Relaxed structures from a DFT study of MoCp adsorbed on Si-terminated hexagonal MoSi2(10-11)

They can include metastable forms and reference structures, such as a clean host or a free molecule. Learned potentials proposed many of the starting structures, and made any amorphous part.

A slab (C5H5Mo19Si42), relaxed in rev-vdW-DF2 with the first 27 atoms held:
71
Lattice="10.3614 0 0 -1.1248 10.3002 0 0 0 22.5" pbc="T T F"
Si 4.466 0.665 6
Si 9.451 2.389 6.018
Si 7.545 4.098 6
Si 2.169 5.822 6.018
Si 0.262 7.532 6
Si 5.248 9.255 6.018
Si 1.502 1.751 6.596
Si 4.58 5.184 6.596
Si 7.659 8.617 6.596
Si 7.383 1.099 7.139
Mo 5.476 2.832 7.148
Si 0.1 4.532 7.139
Mo 8.555 6.265 7.148
Si 3.179 7.965 7.139
Mo 1.273 9.699 7.148
Mo 9.818 0.487 7.717
Mo 2.536 3.92 7.717
Mo 5.614 7.354 7.717
Si 3.408 1.566 8.296
Mo 8.417 3.292 8.287
Si 6.487 4.999 8.296
Mo 1.134 6.726 8.287
Si -0.796 8.433 8.296
Mo 4.213 10.159 8.287
Si 0.491 2.657 8.839
Si 3.57 6.09 8.839
Si 6.649 9.524 8.839
Si 1.386 0.378 9.373
Si 6.35 2.105 9.422
Si 4.472 3.81 9.373
Si 9.449 5.534 9.411
Si 7.549 7.238 9.376
Si 2.162 8.97 9.436
Si 8.753 1.48 10.094
Si 1.497 4.905 10.073
Si 4.568 8.354 10.118
Mo 2.364 2.557 10.462
Mo 5.43 5.997 10.473
Mo 8.475 9.421 10.502
Si 4.28 0.814 10.607
Si 7.355 4.271 10.599
Si 0.092 7.699 10.576
Mo 6.696 0.172 11.236
Mo 9.789 3.622 11.157
Mo 2.52 7.021 11.188
Mo 5.259 3.071 11.626
Mo 8.387 6.432 11.589
Mo 1.032 9.942 11.609
Si 3.41 4.716 11.818
Si 0.246 1.247 11.871
Si 6.638 8.095 11.949
Si 7.668 2.425 12.239
Si 0.414 5.815 12.221
Si 3.34 9.279 12.368
Si 3.223 1.749 12.816
Si 1.427 3.381 12.798
Si 6.263 5.219 12.839
Si 4.577 7.016 12.815
Si -0.921 8.551 12.779
Si 8.732 0.009 12.898
Mo 5.379 9.345 13.71
H 4.375 7.121 15.646
C 4.773 8.133 15.649
C 4.001 9.333 15.613
H 2.918 9.398 15.556
C 6.031 0.133 15.713
H 5.757 1.186 15.684
C 6.156 8.485 15.75
H 6.993 7.794 15.794
C 6.231 9.911 15.81
H 8.263 0.198 15.922

A slab (C5H5Mo19Si42), relaxed in rev-vdW-DF2 with the first 27 atoms held:
71
Lattice="10.3614 0 0 -1.1248 10.3002 0 0 0 22.5" pbc="T T F"
Si 4.466 0.665 6
Si 9.451 2.389 6.018
Si 7.545 4.098 6
Si 2.169 5.822 6.018
Si 0.262 7.532 6
Si 5.248 9.255 6.018
Si 1.502 1.751 6.596
Si 4.58 5.184 6.596
Si 7.659 8.617 6.596
Si 7.383 1.099 7.139
Mo 5.476 2.832 7.148
Si 0.1 4.532 7.139
Mo 8.555 6.265 7.148
Si 3.179 7.965 7.139
Mo 1.273 9.699 7.148
Mo 9.818 0.487 7.717
Mo 2.536 3.92 7.717
Mo 5.614 7.354 7.717
Si 3.408 1.566 8.296
Mo 8.417 3.292 8.287
Si 6.487 4.999 8.296
Mo 1.134 6.726 8.287
Si -0.796 8.433 8.296
Mo 4.213 10.159 8.287
Si 0.491 2.657 8.839
Si 3.57 6.09 8.839
Si 6.649 9.524 8.839
Si 1.398 0.367 9.36
Si 6.363 2.104 9.434
Si 4.47 3.809 9.376
Si 9.438 5.554 9.417
Si 7.544 7.239 9.379
Si 2.164 8.96 9.419
Si 8.754 1.487 10.107
Si 1.476 4.909 10.079
Si 4.579 8.339 10.08
Mo 2.327 2.546 10.508
Mo 5.441 5.985 10.461
Mo 8.505 9.428 10.487
Si 4.299 0.828 10.56
Si 7.351 4.243 10.606
Si 0.085 7.689 10.594
Mo 9.769 3.648 11.12
Mo 6.715 0.16 11.183
Mo 2.517 7.043 11.176
Mo 5.251 3.072 11.619
Mo 8.344 6.499 11.622
Mo 1.085 9.886 11.58
Si 0.361 1.241 11.829
Si 3.324 4.656 11.865
Si 6.496 8.155 11.853
Si 0.403 5.811 12.24
Si 3.478 9.268 12.222
Si 7.625 2.394 12.347
Si 3.302 1.684 12.761
Si 6.31 5.18 12.797
Si 4.532 6.819 12.791
Si 9.395 8.616 12.809
Si 8.766 0.097 12.862
Si 1.281 3.435 12.883
Mo 9.591 2.28 13.829
H 8.77 5.042 14.886
H 6.896 3.104 15.106
C 7.952 2.998 15.342
C 8.939 4.033 15.256
C -0.192 3.508 15.746
H 0.742 4.055 15.842
C 8.58 1.829 15.867
H 8.095 0.878 16.068
C 9.957 2.141 16.104
H 0.35 1.457 16.487

A slab (C5H5Mo19Si42), relaxed in rev-vdW-DF2 with the first 27 atoms held:
71
Lattice="10.3614 0 0 -1.1248 10.3002 0 0 0 22.5" pbc="T T F"
Si 4.466 0.665 6
Si 9.451 2.389 6.018
Si 7.545 4.098 6
Si 2.169 5.822 6.018
Si 0.262 7.532 6
Si 5.248 9.255 6.018
Si 1.502 1.751 6.596
Si 4.58 5.184 6.596
Si 7.659 8.617 6.596
Si 7.383 1.099 7.139
Mo 5.476 2.832 7.148
Si 0.1 4.532 7.139
Mo 8.555 6.265 7.148
Si 3.179 7.965 7.139
Mo 1.273 9.699 7.148
Mo 9.818 0.487 7.717
Mo 2.536 3.92 7.717
Mo 5.614 7.354 7.717
Si 3.408 1.566 8.296
Mo 8.417 3.292 8.287
Si 6.487 4.999 8.296
Mo 1.134 6.726 8.287
Si -0.796 8.433 8.296
Mo 4.213 10.159 8.287
Si 0.491 2.657 8.839
Si 3.57 6.09 8.839
Si 6.649 9.524 8.839
Si 1.391 0.371 9.376
Si 6.366 2.103 9.436
Si 4.465 3.811 9.373
Si 9.428 5.538 9.422
Si 7.551 7.243 9.373
Si 2.166 8.967 9.411
Si 8.772 1.488 10.118
Si 1.47 4.914 10.094
Si 4.576 8.339 10.073
Mo 2.317 2.554 10.502
Mo 5.443 5.99 10.462
Mo 8.508 9.431 10.472
Si 4.296 0.832 10.576
Si 7.359 4.247 10.607
Si 0.072 7.704 10.599
Mo 6.724 0.154 11.188
Mo 9.775 3.606 11.235
Mo 2.507 7.055 11.157
Mo 5.236 3.075 11.61
Mo 8.338 6.504 11.626
Mo 1.104 9.865 11.589
Si 6.489 8.149 11.818
Si 0.48 1.229 11.948
Si 3.325 4.68 11.87
Si 0.386 5.858 12.238
Si 3.493 9.249 12.221
Si 7.544 2.413 12.371
Si 8.781 0.149 12.813
Si 3.283 1.685 12.779
Si 6.303 5.183 12.816
Si 4.506 6.813 12.797
Si 9.342 8.652 12.838
Si 1.447 3.444 12.898
Mo 9.584 2.475 13.712
H 8.623 0.23 15.645
C 9.003 1.248 15.649
C 8.21 2.435 15.619
H 7.125 2.482 15.565
C 0.019 1.623 15.745
C 9.097 3.55 15.72
H 8.805 4.599 15.695
H 0.867 0.946 15.785
C 0.07 3.05 15.81
H 0.967 3.652 15.921

A slab (C5H5Mo19Si42), relaxed in rev-vdW-DF2 with the first 27 atoms held:
71
Lattice="10.3614 0 0 -1.1248 10.3002 0 0 0 22.5" pbc="T T F"
Si 4.466 0.665 6
Si 9.451 2.389 6.018
Si 7.545 4.098 6
Si 2.169 5.822 6.018
Si 0.262 7.532 6
Si 5.248 9.255 6.018
Si 1.502 1.751 6.596
Si 4.58 5.184 6.596
Si 7.659 8.617 6.596
Si 7.383 1.099 7.139
Mo 5.476 2.832 7.148
Si 0.1 4.532 7.139
Mo 8.555 6.265 7.148
Si 3.179 7.965 7.139
Mo 1.273 9.699 7.148
Mo 9.818 0.487 7.717
Mo 2.536 3.92 7.717
Mo 5.614 7.354 7.717
Si 3.408 1.566 8.296
Mo 8.417 3.292 8.287
Si 6.487 4.999 8.296
Mo 1.134 6.726 8.287
Si -0.796 8.433 8.296
Mo 4.213 10.159 8.287
Si 0.491 2.657 8.839
Si 3.57 6.09 8.839
Si 6.649 9.524 8.839
Si 1.386 0.378 9.373
Si 6.35 2.105 9.422
Si 4.472 3.81 9.373
Si 9.449 5.534 9.411
Si 7.549 7.238 9.376
Si 2.163 8.97 9.436
Si 8.753 1.48 10.094
Si 1.498 4.905 10.073
Si 4.568 8.354 10.118
Mo 2.364 2.557 10.462
Mo 5.43 5.997 10.473
Mo 8.475 9.421 10.502
Si 4.28 0.813 10.607
Si 7.355 4.271 10.599
Si 0.092 7.699 10.576
Mo 6.697 0.172 11.236
Mo 9.789 3.621 11.157
Mo 2.52 7.021 11.188
Mo 5.259 3.071 11.626
Mo 8.387 6.432 11.589
Mo 1.032 9.942 11.61
Si 3.41 4.716 11.818
Si 0.247 1.247 11.871
Si 6.638 8.095 11.948
Si 7.668 2.425 12.238
Si 0.414 5.815 12.221
Si 3.341 9.279 12.37
Si 3.223 1.749 12.816
Si 1.428 3.381 12.798
Si 6.263 5.219 12.839
Si 4.578 7.016 12.813
Si -0.921 8.551 12.779
Si 8.732 0.01 12.898
Mo 5.38 9.343 13.712
H 4.421 7.095 15.644
C 4.801 8.114 15.649
H 2.922 9.346 15.565
C 4.007 9.3 15.619
C 6.017 0.116 15.72
H 5.725 1.164 15.695
C 6.177 8.49 15.745
H 7.026 7.813 15.785
C 6.227 9.917 15.81
H 8.249 0.219 15.921

A slab (C5H5Mo19Si42), relaxed in rev-vdW-DF2 with the first 27 atoms held:
71
Lattice="10.3614 0 0 -1.1248 10.3002 0 0 0 22.5" pbc="T T F"
Si 4.466 0.665 6
Si 9.451 2.389 6.018
Si 7.545 4.098 6
Si 2.169 5.822 6.018
Si 0.262 7.532 6
Si 5.248 9.255 6.018
Si 1.502 1.751 6.596
Si 4.58 5.184 6.596
Si 7.659 8.617 6.596
Si 7.383 1.099 7.139
Mo 5.476 2.832 7.148
Si 0.1 4.532 7.139
Mo 8.555 6.265 7.148
Si 3.179 7.965 7.139
Mo 1.273 9.699 7.148
Mo 9.818 0.487 7.717
Mo 2.536 3.92 7.717
Mo 5.614 7.354 7.717
Si 3.408 1.566 8.296
Mo 8.417 3.292 8.287
Si 6.487 4.999 8.296
Mo 1.134 6.726 8.287
Si -0.796 8.433 8.296
Mo 4.213 10.159 8.287
Si 0.491 2.657 8.839
Si 3.57 6.09 8.839
Si 6.649 9.524 8.839
Si 1.38 0.374 9.401
Si 6.356 2.098 9.441
Si 4.466 3.803 9.381
Si 9.439 5.529 9.421
Si 7.545 7.24 9.368
Si 2.155 9.007 9.417
Si 8.769 1.489 10.099
Si 1.461 4.92 10.107
Si 4.567 8.37 10.095
Mo 2.337 2.562 10.509
Mo 5.407 6 10.494
Mo 8.5 9.423 10.482
Si 4.267 0.818 10.64
Si 7.35 4.277 10.576
Si 0.061 7.675 10.55
Mo 2.517 7.086 11.008
Mo 6.708 0.193 11.198
Mo 9.786 3.641 11.209
Mo 5.237 3.065 11.628
Mo 8.348 6.484 11.593
Mo 1.054 9.883 11.661
Si 6.483 8.139 11.845
Si 0.308 1.266 11.856
Si 3.374 4.78 11.913
Si 7.647 2.429 12.232
Si 0.406 5.954 12.34
Si 3.442 9.223 12.339
Si 1.433 3.442 12.846
Si 6.415 5.12 12.824
Si 9.346 8.569 12.797
Si 8.783 0.018 12.85
Si 3.201 1.738 12.858
Si 4.709 6.816 12.902
Mo 2.349 7.159 13.61
H 0.036 6.25 15.431
H 0.579 8.899 15.386
C 1.023 6.701 15.492
C 1.308 8.099 15.483
C 2.261 6.004 15.629
C 2.718 8.268 15.627
H 2.387 4.924 15.653
C 3.308 6.972 15.724
H 3.244 9.218 15.673
H 4.361 6.755 15.881
